Relaxed crystal structures

Au2InSb (Pm), relaxed in r2SCAN:
{"group": "Pm", "cell": {"a": 4.158, "b": 3.896, "c": 5.609, "beta": 103.61}, "sites": [["Au", "1a", 0, 0, 0], ["Au", "1b", 0.3376, 0.5, 0.3968], ["In", "1a", 0.8559, 0, 0.4842], ["Sb", "1b", 0.4761, 0.5, 0.9133]]}

Nb6InSb (Pm-3), relaxed in r2SCAN:
{"group": "Pm-3", "cell": {"a": 5.297}, "sites": [["In", "1a", 0, 0, 0], ["Sb", "1b", 0.5, 0.5, 0.5], ["Nb", "6f", 0.254, 0, 0.5]]}

Ta6InSb (Pm-3), relaxed in r2SCAN:
{"group": "Pm-3", "cell": {"a": 5.288}, "sites": [["In", "1a", 0, 0, 0], ["Sb", "1b", 0.5, 0.5, 0.5], ["Ta", "6f", 0.2516, 0, 0.5]]}

Nb8InSb (R-3m), relaxed in r2SCAN:
{"group": "R-3m", "cell": {"a": 4.753, "c": 28.711}, "sites": [["In", "3a", 0, 0, 0], ["Sb", "3b", 0, 0, 0.5], ["Nb", "6c", 0, 0, 0.1029], ["Nb", "6c", 0, 0, 0.2045], ["Nb", "6c", 0, 0, 0.2961], ["Nb", "6c", 0, 0, 0.3982]]}

Nb8InSb (P4/m), relaxed in r2SCAN:
{"group": "P4/m", "cell": {"a": 7.352, "c": 3.478}, "sites": [["In", "1a", 0, 0, 0], ["Sb", "1d", 0.5, 0.5, 0.5], ["Nb", "4j", 0.3971, 0.19, 0], ["Nb", "4k", 0.1076, 0.3106, 0.5]]}

Ti6InSb (Pm-3), relaxed in r2SCAN:
{"group": "Pm-3", "cell": {"a": 5.265}, "sites": [["In", "1a", 0, 0, 0], ["Sb", "1b", 0.5, 0.5, 0.5], ["Ti", "6f", 0.2491, 0, 0.5]]}

Zr6InSb (Pm-3), relaxed in r2SCAN:
{"group": "Pm-3", "cell": {"a": 5.634}, "sites": [["In", "1a", 0, 0, 0], ["Sb", "1b", 0.5, 0.5, 0.5], ["Zr", "6f", 0.248, 0, 0.5]]}

Nb8InSb (P4/mmm), relaxed in r2SCAN:
{"group": "P4/mmm", "cell": {"a": 3.479, "c": 15.482}, "sites": [["In", "1a", 0, 0, 0], ["Sb", "1d", 0.5, 0.5, 0.5], ["Nb", "2h", 0.5, 0.5, 0.1067], ["Nb", "2g", 0, 0, 0.201], ["Nb", "2h", 0.5, 0.5, 0.3037], ["Nb", "2g", 0, 0, 0.4001]]}

In8PbSb (P4/m), relaxed in r2SCAN:
{"group": "P4/m", "cell": {"a": 7.254, "c": 5.167}, "sites": [["Pb", "1a", 0, 0, 0], ["Sb", "1d", 0.5, 0.5, 0.5], ["In", "4j", 0.4057, 0.2025, 0], ["In", "4k", 0.0995, 0.3043, 0.5]]}

Ta6InSb (Pm-3), relaxed in PBEsol:
{"group": "Pm-3", "cell": {"a": 5.254}, "sites": [["In", "1a", 0, 0, 0], ["Sb", "1b", 0.5, 0.5, 0.5], ["Ta", "6f", 0.2519, 0, 0.5]]}

Ir2InSb (P-6m2), relaxed in r2SCAN:
{"group": "P-6m2", "cell": {"a": 3.985, "c": 5.648}, "sites": [["Ir", "2g", 0, 0, 0.254], ["In", "1c", "1/3", "2/3", 0], ["Sb", "1f", "2/3", "1/3", 0.5]]}

Hf6InSb (Pm-3), relaxed in r2SCAN:
{"group": "Pm-3", "cell": {"a": 5.565}, "sites": [["In", "1a", 0, 0, 0], ["Sb", "1b", 0.5, 0.5, 0.5], ["Hf", "6f", 0.2487, 0, 0.5]]}

Nb6InSb (Pm-3), relaxed in PBEsol:
{"group": "Pm-3", "cell": {"a": 5.251}, "sites": [["In", "1a", 0, 0, 0], ["Sb", "1b", 0.5, 0.5, 0.5], ["Nb", "6f", 0.2541, 0, 0.5]]}
